Relaxed surfaces of FeRu3NbZnMoSn (P4/nmm)

Miller indices refer to the conventional cell with roughly a = 4.3 Å, c = 12.3 Å. A slab's termination, or an adsorbate's site, needn't be the most stable one. Unless it was free, the lattice is the bulk crystal's, which may come from another functional.

A (100) slab (12 Fe, 12 Mo, 12 Nb, 36 Ru, 12 Sn and 12 Zn atoms), relaxed in PBEsol:
96
Lattice="4.3387 0 0 0 24.3812 0 0 0 25.6267" pbc="T T F"
Sn 2.169 10.681 7.033
Sn 2.169 22.871 7.033
Zn 2.169 4.566 7.082
Zn 2.169 16.757 7.082
Nb 2.169 1.506 7.465
Ru 0 5.997 7.545
Ru 0 9.066 7.488
Nb 2.169 13.697 7.465
Ru 0 18.187 7.545
Ru 0 21.257 7.488
Ru 0 3.144 7.554
Mo 2.169 7.467 7.573
Fe 0 12.129 7.555
Ru 0 15.335 7.554
Mo 2.169 19.657 7.573
Fe 0 24.32 7.555
Nb 0 10.64 9.436
Nb 0 22.831 9.436
Ru 2.169 9.084 9.524
Fe 2.169 12.18 9.462
Ru 2.169 21.275 9.524
Fe 2.169 24.371 9.462
Sn 0 1.441 9.598
Ru 2.169 3.099 9.555
Mo 0 4.632 9.568
Ru 2.169 6.042 9.566
Zn 0 7.591 9.601
Sn 0 13.631 9.598
Ru 2.169 15.29 9.555
Mo 0 16.823 9.568
Ru 2.169 18.233 9.566
Zn 0 19.781 9.601
Nb 2.169 1.534 11.738
Zn 2.169 4.56 11.748
Mo 2.169 7.53 11.712
Ru 0 9.097 11.728
Sn 2.169 10.748 11.674
Nb 2.169 13.725 11.738
Zn 2.169 16.75 11.748
Mo 2.169 19.721 11.712
Ru 0 21.288 11.728
Sn 2.169 22.939 11.674
Fe 0 0.013 11.766
Ru 0 3.089 11.778
Ru 0 6.082 11.766
Fe 0 12.204 11.766
Ru 0 15.28 11.778
Ru 0 18.272 11.766
Ru 2.169 9.102 13.849
Ru 2.169 21.292 13.849
Ru 2.169 3.093 13.898
Mo 0 4.66 13.914
Ru 2.169 6.109 13.861
Zn 0 7.631 13.879
Nb 0 10.656 13.888
Fe 2.169 12.177 13.861
Ru 2.169 15.284 13.898
Mo 0 16.851 13.914
Ru 2.169 18.3 13.861
Zn 0 19.821 13.879
Nb 0 22.847 13.888
Fe 2.169 24.368 13.861
Sn 0 1.442 13.953
Sn 0 13.633 13.953
Zn 2.169 4.6 16.026
Sn 2.169 10.75 16.029
Zn 2.169 16.79 16.026
Sn 2.169 22.94 16.029
Ru 0 3.106 16.103
Ru 0 6.148 16.061
Mo 2.169 7.558 16.058
Ru 0 9.091 16.072
Ru 0 15.297 16.103
Ru 0 18.339 16.061
Mo 2.169 19.749 16.058
Ru 0 21.282 16.072
Fe 0 0.011 16.164
Nb 2.169 1.55 16.191
Fe 0 12.201 16.164
Nb 2.169 13.741 16.191
Fe 2.169 0.061 18.072
Ru 2.169 3.124 18.139
Mo 0 4.724 18.054
Ru 2.169 6.194 18.082
Ru 2.169 9.046 18.073
Fe 2.169 12.252 18.072
Ru 2.169 15.315 18.139
Mo 0 16.914 18.054
Ru 2.169 18.384 18.082
Ru 2.169 21.237 18.073
Nb 0 10.685 18.162
Nb 0 22.875 18.162
Zn 0 7.625 18.544
Zn 0 19.815 18.544
Sn 0 1.51 18.594
Sn 0 13.7 18.594

A (001) slab (8 Fe, 8 Mo, 8 Nb, 24 Ru, 8 Sn and 8 Zn atoms, net moment 5.6 μB), relaxed in PBEsol with the first 40 atoms held:
64
Lattice="6.1358 0 0 0 6.1358 0 0 0 37.7052" pbc="T T F"
Zn 1.534 1.534 11.971
Zn 4.602 4.602 11.971
Mo 4.602 1.534 12.059
Mo 1.534 4.602 12.059
Ru 0 0 13.485
Ru 3.068 0 13.485
Ru 0 3.068 13.485
Ru 3.068 3.068 13.485
Mo 1.534 1.534 14.911
Mo 4.602 4.602 14.911
Zn 4.602 1.534 14.999
Zn 1.534 4.602 14.999
Ru 0 0 16.467
Ru 3.068 0 16.467
Ru 0 3.068 16.467
Ru 3.068 3.068 16.467
Nb 4.602 1.534 18.046
Nb 1.534 4.602 18.046
Sn 1.534 1.534 18.125
Sn 4.602 4.602 18.125
Fe 0 0 19.581
Fe 3.068 0 19.581
Fe 0 3.068 19.581
Fe 3.068 3.068 19.581
Sn 4.602 1.534 21.037
Sn 1.534 4.602 21.037
Nb 1.534 1.534 21.115
Nb 4.602 4.602 21.115
Ru 0 0 22.694
Ru 3.068 0 22.694
Ru 0 3.068 22.694
Ru 3.068 3.068 22.694
Zn 1.534 1.534 24.162
Mo 4.602 1.534 24.25
Mo 1.534 4.602 24.25
Zn 4.602 4.602 24.162
Ru 0 0 25.676
Ru 3.068 0 25.676
Ru 0 3.068 25.676
Ru 3.068 3.068 25.676
Fe 0.267 0.267 7.348
Fe 2.801 0.267 7.348
Fe 0.267 2.801 7.348
Fe 2.801 2.801 7.348
Sn 4.602 1.534 8.754
Sn 1.534 4.602 8.754
Nb 4.602 4.602 8.793
Nb 1.534 1.534 9.087
Ru 3.105 3.105 10.507
Ru 6.098 3.105 10.507
Ru 3.105 6.098 10.507
Ru 6.098 6.098 10.507
Mo 1.534 1.534 27.103
Mo 4.602 4.602 27.103
Zn 4.602 1.534 27.163
Zn 1.534 4.602 27.163
Ru 0 0 28.679
Ru 3.068 0 28.679
Ru 0 3.068 28.679
Ru 3.068 3.068 28.679
Nb 4.602 1.534 30.104
Nb 1.534 4.602 30.104
Sn 1.534 1.534 30.495
Sn 4.602 4.602 30.495

A (101) slab (12 Fe, 12 Mo, 12 Nb, 36 Ru, 12 Sn and 12 Zn atoms), relaxed in PBEsol:
96
Lattice="4.3387 0 0 0 25.8793 0 0 0 26.9984" pbc="T T F"
Ru 2.169 2.433 7.529
Ru 2.169 15.373 7.529
Sn 2.169 10.172 7.872
Sn 2.169 23.112 7.872
Mo 0 3.524 8.193
Mo 0 16.464 8.193
Ru 2.169 5.066 8.585
Fe 0 11.479 8.629
Ru 2.169 18.006 8.585
Fe 0 24.419 8.629
Zn 0 6.585 8.663
Zn 0 19.524 8.663
Nb 2.169 0.016 8.846
Nb 2.169 12.956 8.846
Ru 0 1.401 9.365
Ru 2.169 7.868 9.426
Ru 0 14.34 9.365
Ru 2.169 20.808 9.426
Nb 0 9.322 9.744
Nb 0 22.262 9.744
Zn 2.169 2.839 10.018
Zn 2.169 15.779 10.018
Ru 0 4.334 10.497
Fe 2.169 10.805 10.483
Ru 0 17.274 10.497
Fe 2.169 23.745 10.483
Mo 2.169 5.676 10.861
Mo 2.169 18.616 10.861
Sn 0 12.112 10.997
Sn 0 25.052 10.997
Ru 0 7.078 11.414
Ru 0 20.018 11.414
Ru 2.169 0.722 11.455
Ru 2.169 13.662 11.455
Sn 2.169 8.663 11.938
Sn 2.169 21.603 11.938
Mo 0 2.207 11.985
Mo 0 15.147 11.985
Ru 2.169 3.572 12.515
Fe 0 10.012 12.509
Ru 2.169 16.512 12.515
Fe 0 22.951 12.509
Zn 0 5.001 13.026
Nb 2.169 11.477 13.044
Zn 0 17.94 13.026
Nb 2.169 24.416 13.044
Ru 0 0.008 13.525
Ru 2.169 6.385 13.473
Ru 0 12.948 13.525
Ru 2.169 19.325 13.473
Zn 2.169 1.392 13.972
Nb 0 7.856 13.955
Zn 2.169 14.332 13.972
Nb 0 20.796 13.955
Ru 0 2.821 14.483
Fe 2.169 9.321 14.49
Ru 0 15.761 14.483
Fe 2.169 22.261 14.49
Mo 2.169 4.186 15.013
Mo 2.169 17.126 15.013
Sn 0 10.67 15.061
Sn 0 23.61 15.061
Ru 0 5.671 15.543
Ru 0 18.611 15.543
Ru 2.169 12.254 15.584
Ru 2.169 25.194 15.584
Sn 2.169 7.22 16.001
Sn 2.169 20.16 16.001
Mo 0 0.717 16.138
Mo 0 13.657 16.138
Ru 2.169 2.059 16.501
Fe 0 8.528 16.516
Ru 2.169 14.999 16.501
Fe 0 21.468 16.516
Zn 0 3.554 16.981
Zn 0 16.493 16.981
Nb 2.169 10.011 17.255
Nb 2.169 22.95 17.255
Ru 2.169 4.993 17.634
Ru 0 11.464 17.573
Ru 2.169 17.932 17.634
Ru 0 24.404 17.573
Nb 0 6.377 18.152
Nb 0 19.316 18.152
Zn 2.169 12.748 18.336
Zn 2.169 25.688 18.336
Ru 0 1.327 18.414
Fe 2.169 7.854 18.369
Ru 0 14.267 18.414
Fe 2.169 20.794 18.369
Mo 2.169 2.869 18.805
Mo 2.169 15.808 18.805
Sn 0 9.161 19.127
Sn 0 22.101 19.127
Ru 0 3.96 19.469
Ru 0 16.9 19.469

A (201) slab (12 Fe, 12 Mo, 12 Nb, 36 Ru, 12 Sn and 12 Zn atoms), relaxed in PBEsol:
96
Lattice="4.3387 0 0 0 24.7642 0 0 0 28.1049" pbc="T T F"
Sn 2.169 23.393 7.373
Fe 0 0.027 7.934
Nb 2.169 1.545 8.01
Zn 2.169 4.58 8.139
Ru 2.169 15.676 8.314
Ru 0 3.115 8.385
Zn 0 19.974 8.734
Ru 0 5.902 8.845
Mo 0 16.895 8.767
Ru 2.169 18.473 8.918
Mo 2.169 7.344 9.116
Sn 2.169 10.582 9.147
Ru 0 8.923 9.313
Ru 2.169 21.358 9.28
Nb 0 22.844 9.355
Fe 2.169 24.476 9.819
Fe 0 11.936 9.873
Nb 2.169 13.49 9.965
Sn 0 1.082 10.145
Ru 0 14.952 10.237
Ru 2.169 2.709 10.35
Mo 0 4.205 10.621
Zn 2.169 16.5 10.686
Ru 2.169 5.591 10.842
Ru 0 18.059 10.916
Zn 0 7.103 11.144
Mo 2.169 19.444 11.078
Ru 2.169 8.585 11.321
Ru 0 20.923 11.379
Nb 0 10.135 11.505
Sn 2.169 22.573 11.617
Fe 2.169 11.608 11.83
Fe 0 23.993 11.95
Nb 2.169 0.755 12.223
Sn 0 13.021 12.171
Ru 2.169 14.624 12.42
Ru 0 2.291 12.545
Zn 2.169 3.739 12.747
Mo 0 16.196 12.713
Ru 0 5.229 13.019
Ru 2.169 17.64 13.028
Mo 2.169 6.66 13.198
Zn 0 19.146 13.307
Ru 0 8.201 13.491
Ru 2.169 20.591 13.539
Sn 2.169 9.834 13.737
Nb 0 22.114 13.762
Fe 2.169 23.614 14.018
Fe 0 11.252 14.086
Nb 2.169 12.753 14.343
Sn 0 0.268 14.367
Ru 2.169 1.901 14.613
Ru 0 14.276 14.566
Zn 2.169 15.721 14.798
Mo 0 3.442 14.906
Ru 2.169 4.873 15.085
Ru 0 17.227 15.077
Zn 0 6.363 15.357
Mo 2.169 18.671 15.392
Ru 2.169 7.811 15.559
Ru 0 20.242 15.685
Nb 0 9.347 15.882
Sn 2.169 21.846 15.934
Fe 2.169 10.873 16.155
Fe 0 23.258 16.274
Sn 0 12.293 16.488
Nb 2.169 24.732 16.6
Ru 2.169 13.943 16.726
Ru 0 1.517 16.783
Zn 2.169 2.999 16.96
Mo 0 15.423 17.026
Ru 2.169 16.808 17.188
Ru 0 4.511 17.262
Zn 0 18.367 17.419
Mo 2.169 5.898 17.483
Ru 0 7.393 17.754
Ru 2.169 19.914 17.868
Sn 2.169 9.02 17.96
Nb 0 21.377 18.14
Fe 2.169 22.93 18.232
Fe 0 10.39 18.285
Nb 2.169 12.022 18.75
Ru 2.169 1.179 18.791
Ru 0 13.507 18.825
Mo 0 2.758 18.988
Sn 0 24.284 18.957
Ru 0 16.393 19.186
Ru 2.169 4.2 19.259
Mo 2.169 17.972 19.337
Zn 2.169 14.892 19.371
Ru 2.169 6.986 19.719
Ru 0 19.191 19.79
Zn 0 5.521 19.966
Nb 0 8.556 20.094
Fe 2.169 10.074 20.171
Sn 0 11.473 20.732
